Relaxed surfaces of Ca9Si4O18 (P21/c)

Miller indices refer to the conventional cell with roughly a = 15.5 Å, b = 5.0 Å, c = 11.7 Å, beta = 101.2°. A slab's termination, or an adsorbate's site, needn't be the most stable one. Unless it was free, the lattice is the bulk crystal's, which may come from another functional.

A (100) slab (18 Ca, 36 O and 8 Si atoms), relaxed in r2SCAN with the first 28 atoms held:
62
Lattice="5.0204 0 0 0 11.6711 0 0 0 30.0444" pbc="T T F"
Ca 0.026 0.912 11.981
Ca 2.484 6.747 11.981
O 1.497 2.753 12.369
O 1.013 8.589 12.369
O 1.54 0.47 13.67
Si 2.165 2.006 13.678
O 3.789 2.008 13.675
Ca 5.01 4.158 13.688
O 0.97 6.305 13.67
Si 0.346 7.842 13.678
O 3.742 7.844 13.675
Ca 2.521 9.994 13.688
O 1.493 2.744 14.988
O 1.017 8.58 14.988
Ca 0 0.884 15.343
Ca 2.51 6.72 15.343
O 4.003 4.86 15.698
O 3.528 10.696 15.698
O 3.481 1.299 17.016
Ca 2.499 3.446 16.998
O 1.279 5.596 17.012
Si 4.675 5.598 17.008
O 4.05 7.135 17.016
Ca 0.011 9.281 16.998
O 1.231 11.432 17.012
Si 2.856 11.433 17.008
O 4.007 4.851 18.318
O 3.523 10.686 18.318
O 1.928 1.623 7.638
O 1.405 2.476 8.492
Ca 4.991 0.612 8.557
Ca 2.507 6.535 8.652
O 1.219 8.26 8.761
O 3.97 4.781 9.094
O 3.573 10.655 9.086
O 3.547 1.3 10.252
O 1.279 5.509 10.336
Si 4.671 5.547 10.348
O 4.04 7.084 10.296
Si 2.88 11.436 10.338
O 1.251 11.483 10.292
Ca 2.589 3.436 10.439
Ca 0.003 9.242 10.357
O 4.008 4.873 11.707
O 3.508 10.763 11.702
Ca 2.56 6.702 18.68
Ca 4.915 0.87 18.828
O 1.383 2.704 19.049
O 1.053 8.552 18.994
Ca 0.077 4.271 20.246
Ca 2.431 9.979 20.178
O 1.595 0.392 20.321
Si 2.031 1.961 20.372
O 3.667 2.137 20.423
O 1.086 6.322 20.371
Si 0.441 7.852 20.365
O 3.831 7.867 20.376
O 1.161 8.59 21.622
O 1.456 2.721 21.725
Ca 2.662 6.739 21.982
O 3.843 4.943 22.1
Ca 3.604 2.935 22.51

A (001) slab (18 Ca, 36 O and 8 Si atoms), relaxed in r2SCAN with the first 26 atoms held:
62
Lattice="5.0204 0 0 0 15.3827 0 0 0 26.9828" pbc="T T F"
Ca 2.537 6.906 11.336
O 4.05 8.651 11.406
Si 0.346 12.063 11.38
O 3.742 12.066 11.381
O 1.013 13.502 11.829
Ca 5 0.202 12.049
Ca 2.608 3.627 12.326
O 1.017 10.942 12.382
Si 0.381 5.609 12.802
O 3.779 5.586 12.884
O 3.582 1.774 13.21
O 1.067 7.036 13.253
Ca 0.011 9.129 13.499
Ca 2.521 12.515 13.484
O 3.577 14.608 13.73
O 1.072 4.487 13.773
O 1.269 0.675 14.099
Si 2.891 0.652 14.181
O 3.528 10.702 14.601
Ca 0.097 2.634 14.656
Ca 2.49 6.059 14.933
O 3.523 8.142 15.154
O 1.231 9.577 15.602
Si 2.856 9.581 15.602
O 1.54 12.993 15.577
Ca 0.026 14.738 15.646
O 4.332 0.886 7.683
Ca 4.805 11.483 8.227
O 4.143 13.566 8.349
Ca 2.502 1.479 8.747
Si 4.699 15.086 8.708
O 4.148 9.542 8.972
O 1.245 15.09 9.082
Ca 4.92 4.734 9.564
O 4.174 6.803 9.559
Si 4.724 8.314 9.921
O 1.061 11.777 9.904
O 3.077 3.559 10.022
O 3.872 0.105 10.132
O 1.307 8.338 10.093
Ca 2.536 13.631 10.063
O 1.701 3.008 10.196
Ca 2.514 10.132 10.668
O 0.983 5.227 11.364
O 3.494 1.034 15.619
Ca 0.004 11.512 16.315
O 4.211 3.253 16.787
O 1.362 6.156 16.851
Ca 0.026 8.013 16.92
O 3.817 13.306 16.89
O 0.567 2.702 16.961
O 3.571 9.867 17.079
Si 2.214 13.33 17.062
Ca 2.409 1.527 17.418
O 1.664 14.841 17.424
O 3.755 6.554 17.901
O 1.637 12.101 18.011
Ca 5.012 4.782 18.236
Si 2.188 6.557 18.275
O 1.633 8.078 18.634
Ca 2.295 10.161 18.755
O 1.822 5.375 19.3

A (100) slab (18 Ca, 36 O and 8 Si atoms), relaxed in r2SCAN with the first 26 atoms held:
62
Lattice="5.0204 0 0 0 11.6711 0 0 0 29.4022" pbc="T T F"
O 1.013 0.218 11.727
O 1.497 6.054 11.727
Ca 2.521 1.624 13.046
O 1.54 3.77 13.028
Si 2.165 5.307 13.036
O 3.789 5.309 13.033
Ca 5.01 7.459 13.046
O 0.97 9.606 13.028
Si 0.346 11.143 13.036
O 3.742 11.144 13.033
O 1.017 0.209 14.346
O 1.493 6.045 14.346
Ca 0 4.185 14.701
Ca 2.51 10.021 14.701
O 3.528 2.325 15.056
O 4.003 8.161 15.056
Ca 0.011 0.911 16.356
O 1.231 3.061 16.37
Si 2.856 3.063 16.366
O 3.481 4.6 16.374
Ca 2.499 6.747 16.356
O 1.279 8.897 16.37
Si 4.675 8.899 16.366
O 4.05 10.435 16.374
O 3.523 2.316 17.676
O 4.007 8.152 17.676
Ca 0.024 4.035 8.036
Ca 2.486 9.871 8.036
O 1.625 0.146 8.282
O 0.885 5.982 8.282
O 3.527 2.297 8.384
O 4.004 8.132 8.384
O 3.45 4.544 9.61
O 4.08 10.38 9.61
Ca 0.024 0.869 9.721
O 1.211 3.026 9.682
Si 2.836 3.004 9.699
Ca 2.487 6.705 9.721
Si 4.695 8.84 9.699
O 1.299 8.862 9.682
O 3.514 2.334 11.03
O 4.017 8.169 11.03
Ca 0.01 4.25 11.313
Ca 2.501 10.086 11.313
Ca 5.011 4.12 18.09
Ca 2.52 9.956 18.09
O 1.004 0.201 18.372
O 1.506 6.037 18.372
Ca 2.534 1.665 19.681
O 3.81 5.344 19.72
Si 2.185 5.366 19.704
Ca 4.997 7.501 19.681
Si 0.325 11.201 19.704
O 3.721 11.18 19.72
O 1.57 3.826 19.792
O 0.94 9.662 19.792
O 1.017 0.238 21.018
O 1.493 6.073 21.018
O 4.136 2.389 21.12
O 3.395 8.224 21.12
Ca 4.996 4.335 21.366
Ca 2.535 10.17 21.366

A (100) slab (18 Ca, 36 O and 8 Si atoms), relaxed in r2SCAN with the first 26 atoms held:
62
Lattice="5.0204 0 0 0 11.6711 0 0 0 29.4022" pbc="T T F"
O 1.013 0.218 11.727
O 1.497 6.054 11.727
Ca 2.521 1.624 13.046
O 1.54 3.77 13.028
Si 2.165 5.307 13.036
O 3.789 5.309 13.033
Ca 5.01 7.459 13.046
O 0.97 9.606 13.028
Si 0.346 11.143 13.036
O 3.742 11.144 13.033
O 1.017 0.209 14.346
O 1.493 6.045 14.346
Ca 0 4.185 14.701
Ca 2.51 10.021 14.701
O 3.528 2.325 15.056
O 4.003 8.161 15.056
Ca 0.011 0.911 16.356
O 1.231 3.061 16.37
Si 2.856 3.063 16.366
O 3.481 4.6 16.374
Ca 2.499 6.747 16.356
O 1.279 8.897 16.37
Si 4.675 8.899 16.366
O 4.05 10.435 16.374
O 3.523 2.316 17.676
O 4.007 8.152 17.676
Ca 0.032 4.017 8.022
Ca 2.478 9.852 8.022
O 1.539 0.105 8.234
O 0.971 5.941 8.234
O 3.54 2.291 8.394
O 3.99 8.126 8.394
O 3.47 4.549 9.608
O 4.06 10.384 9.608
Ca 0.016 0.869 9.723
O 1.223 3.027 9.681
Si 2.847 3.01 9.697
Ca 2.494 6.705 9.723
Si 4.683 8.846 9.697
O 1.288 8.862 9.681
O 3.519 2.342 11.036
O 4.011 8.178 11.036
Ca 0.015 4.242 11.314
Ca 2.495 10.078 11.314
Ca 5.005 4.128 18.088
Ca 2.525 9.964 18.088
O 1.009 0.193 18.367
O 1.501 6.028 18.367
Ca 2.526 1.666 19.679
O 3.798 5.344 19.721
Si 2.173 5.36 19.705
Ca 5.004 7.501 19.679
Si 0.337 11.196 19.705
O 3.733 11.179 19.721
O 1.55 3.822 19.795
O 0.96 9.657 19.795
O 1.03 0.244 21.008
O 1.48 6.079 21.008
O 4.049 2.43 21.168
O 3.482 8.265 21.168
Ca 4.988 4.354 21.38
Ca 2.543 10.189 21.38

A (101) slab (36 Ca, 72 O and 16 Si atoms), relaxed in r2SCAN with the first 60 atoms held:
124
Lattice="5.0204 0 0 0 21.2107 0 0 0 30.98" pbc="T T F"
Ca 5 7.053 11.714
O 3.582 9.003 11.848
O 0.97 2.644 11.949
Ca 2.499 19.479 12.272
O 4.003 0.188 12.357
O 1.568 15.033 12.496
O 1.013 5.178 12.647
Ca 0.097 10.505 12.606
Si 0.346 3.724 13.043
O 3.742 3.727 13.041
O 4.337 12.48 13.091
O 1.269 8.553 13.189
O 1.443 17.582 13.19
Si 2.891 8.578 13.27
Ca 2.51 1.752 13.423
Si 2.129 16.137 13.576
O 3.577 7.133 13.657
O 3.752 16.161 13.658
O 0.684 12.235 13.755
O 1.279 20.988 13.805
Si 4.675 20.991 13.804
Ca 4.923 14.21 14.24
O 4.007 19.537 14.199
O 3.452 9.682 14.351
O 1.017 3.317 14.49
Ca 2.521 5.235 14.574
O 4.05 0.86 14.898
O 1.439 15.712 14.999
Ca 0.021 17.662 15.132
Ca 0.026 8.272 15.203
Ca 2.531 11.172 15.848
Ca 2.537 20.562 15.777
O 3.949 13.122 15.981
O 1.54 6.764 16.082
Ca 0.011 2.388 16.406
O 3.528 4.307 16.49
O 0.942 19.152 16.629
Ca 2.413 14.624 16.74
O 1.497 9.297 16.781
Si 2.165 7.843 17.176
O 3.789 7.846 17.175
O 3.194 16.599 17.225
O 1.067 0.491 17.323
O 1.242 12.673 17.322
Si 4.639 12.697 17.404
Ca 0 5.871 17.557
Si 0.381 20.256 17.71
O 3.954 11.252 17.79
O 3.779 20.281 17.791
O 1.231 3.896 17.938
Si 2.856 3.9 17.937
O 1.827 16.354 17.889
O 3.523 2.445 18.333
Ca 2.608 18.329 18.374
O 4.078 13.802 18.484
O 1.493 7.436 18.623
Ca 5.01 9.355 18.708
O 3.481 4.979 19.031
O 1.072 19.831 19.132
Ca 2.49 0.57 19.266
O 3.914 4.639 7.652
Ca 2.752 12.44 7.776
Ca 2.545 2.68 8.029
O 1.642 19.596 7.966
O 1.25 11.015 8.163
O 3.535 16.789 8.218
Ca 2.441 6.226 8.49
Ca 0.159 15.4 8.601
O 1.422 1.02 8.695
O 1.263 8.124 8.779
Ca 4.729 19.032 8.85
O 1.243 4.385 9.049
O 1.161 13.393 9.033
Si 2.046 20.734 9.031
Si 4.633 4.425 9.102
O 3.647 20.92 9.19
O 3.968 11.824 9.429
Si 0.571 11.871 9.382
O 3.968 3.052 9.71
Si 2.904 16.718 9.72
O 1.292 16.698 9.803
Ca 2.506 9.606 9.895
O 4.054 5.645 10.067
O 1.639 7.576 10.13
O 3.597 15.264 10.277
Ca 4.974 1.021 10.468
O 1.322 20.298 10.473
O 3.514 17.899 10.664
O 1.249 11.39 10.777
Ca 2.489 4.189 11.125
Ca 2.602 13.44 11.304
Ca 0.007 16.64 11.697
Ca 2.518 12.194 19.283
Ca 0.092 15.394 19.676
Ca 4.999 3.434 19.855
O 3.759 17.444 20.203
O 1.004 10.935 20.316
Ca 2.464 6.602 20.512
O 3.832 8.536 20.507
O 1.086 13.57 20.703
O 4.149 0.048 20.85
O 1.544 1.978 20.913
Ca 5.016 19.228 21.085
O 3.802 12.136 21.177
O 1.458 4.571 21.27
Si 0.393 12.116 21.26
O 1.458 17.01 21.551
Si 3.081 16.963 21.598
O 1.137 7.914 21.79
Si 2.123 3.198 21.878
O 3.753 3.238 21.931
Si 4.556 8.1 21.949
O 3.671 15.441 21.947
Ca 2.218 9.803 22.13
O 3.773 20.71 22.201
O 3.932 6.604 22.285
Ca 2.669 13.434 22.379
Ca 4.952 1.398 22.49
O 1.025 12.045 22.762
O 3.761 17.819 22.817
Ca 0.035 4.944 22.951
O 4.152 9.238 23.014
Ca 0.242 16.394 23.204
O 1.403 2.984 23.328

A (10-1) slab (36 Ca, 72 O and 16 Si atoms), relaxed in r2SCAN with the first 71 atoms held:
124
Lattice="5.0204 0 0 0 17.1987 0 0 0 36.3549" pbc="T T F"
O 3.481 1.256 12.628
Ca 5 8.861 12.608
O 1.443 16.021 12.94
Ca 0 2.919 13.08
O 1.827 11.166 13.053
O 3.194 11.872 13.106
O 3.577 7.016 13.219
O 1.54 4.582 13.532
Ca 0.021 14.176 13.551
Ca 2.499 0.227 14.512
Si 2.891 7.785 14.502
O 1.269 7.857 14.456
O 3.582 9.27 14.519
Ca 0.026 5.843 14.74
O 1.493 2.324 14.877
Si 2.165 3.828 14.87
O 3.789 3.83 14.873
Ca 2.608 11.243 15.085
O 4.007 15.589 15.097
O 0.942 13.146 15.396
O 3.452 7.051 15.861
O 1.497 4.608 16.16
Ca 0.097 8.954 16.172
O 4.003 0.674 16.38
O 1.279 16.367 16.384
Si 4.675 16.369 16.387
Ca 2.537 14.354 16.517
Ca 5.01 2.772 16.745
O 1.072 10.927 16.738
O 3.779 12.34 16.801
Si 0.381 12.412 16.755
Ca 2.531 6.021 17.706
O 4.05 15.615 17.726
O 1.067 13.181 18.038
Ca 2.51 0.079 18.177
O 0.684 8.325 18.151
O 4.337 9.031 18.204
O 3.954 4.176 18.317
O 0.97 1.742 18.629
Ca 2.49 11.336 18.649
Si 4.639 4.945 19.6
O 1.242 5.017 19.554
O 3.949 6.43 19.616
Ca 0.011 14.585 19.61
Ca 2.484 3.003 19.838
Si 0.346 0.988 19.968
O 3.742 0.99 19.971
O 1.017 16.683 19.975
Ca 4.923 8.403 20.183
O 3.523 12.749 20.195
O 1.568 10.306 20.494
O 4.078 4.211 20.959
O 1.013 1.768 21.258
Ca 2.413 6.114 21.269
O 1.231 13.527 21.482
Si 2.856 13.529 21.485
O 3.528 15.033 21.478
Ca 4.994 11.514 21.615
O 1.439 8.087 21.836
Ca 2.521 17.13 21.843
O 3.752 9.5 21.899
Si 2.129 9.572 21.853
Ca 5 3.181 22.803
O 3.481 12.775 22.823
O 1.443 10.341 23.136
O 1.827 5.485 23.249
O 3.194 6.191 23.301
Ca 0 14.438 23.275
O 3.577 1.336 23.414
Ca 0.021 8.496 23.747
O 1.54 16.101 23.727
O 4.721 13.644 7.379
Ca 2.958 12.184 7.694
O 1.046 13.294 7.729
Ca 2.518 5.707 8.071
O 3.904 10.138 8.166
O 1.066 7.235 8.338
Ca 2.491 8.807 9.402
O 1.254 10.648 9.5
Si 4.66 10.681 9.511
O 1.033 5.03 9.608
O 3.778 6.513 9.632
Ca 0.061 14.256 9.603
Ca 0.081 2.984 9.729
Si 0.384 6.583 9.682
O 4.09 12.217 9.704
O 3.584 1.409 9.994
O 1.457 16.006 10.274
O 4.046 9.789 10.76
O 0.996 7.298 11.004
Ca 2.36 11.89 11.098
Si 2.883 2.041 11.315
O 1.259 2.062 11.325
O 3.555 3.578 11.353
Ca 4.906 17.105 11.371
O 1.33 13.8 11.568
O 3.697 15.164 11.591
Si 2.071 15.262 11.592
Ca 2.539 5.659 11.715
Si 2.988 2.122 24.739
O 3.705 3.62 24.72
Ca 2.472 11.637 24.691
O 1.359 2.22 24.78
O 1.485 13.762 24.915
Si 2.135 15.274 25.044
Ca 0.058 0.078 25.082
O 3.764 15.283 25.09
O 3.814 9.724 25.237
Ca 2.706 5.591 25.284
O 1.062 7.171 25.887
O 3.646 1.51 26.114
O 1.123 10.658 26.246
Ca 0.124 3.193 26.359
O 3.954 12.09 26.43
O 1.386 15.886 26.355
Si 4.545 10.551 26.49
Ca 5.003 13.971 26.57
Ca 2.162 9.009 27.144
O 4.055 5.923 27.196
Si 0.593 6.363 27.2
O 1.409 4.879 27.271
O 4.159 9.709 27.818
O 1.158 7.098 28.547
Ca 2.759 5.754 28.849
